Relaxed structures from a DFT study of the gas-phase protolysis Rh(CH2CHCH2)(CO)2 + HCl → RhCl(CO)2 + CH3CHCH2

They can include metastable forms and fragments. Learned potentials proposed many of the starting structures.

The products' complex (5 C, 1 Cl, 6 H, 2 O and 1 Rh atoms, singlet), relaxed in ωB97X-D3(BJ):
15
pbc="F F F"
Rh -1.085 0.284 -0.554
C 1.318 -0.677 1.337
H 1.669 0.35 1.518
H 2.15 -1.369 1.553
C 0.872 -0.881 -0.083
H 0.486 -1.874 -0.336
C 1.104 -0.009 -1.114
H 0.947 -0.322 -2.149
H 1.648 0.927 -0.945
C -0.627 1.725 0.529
O -0.331 2.612 1.185
C -2.944 0.707 -0.524
O -4.055 0.927 -0.529
Cl -1.661 -1.489 -1.933
H 0.509 -0.911 2.045
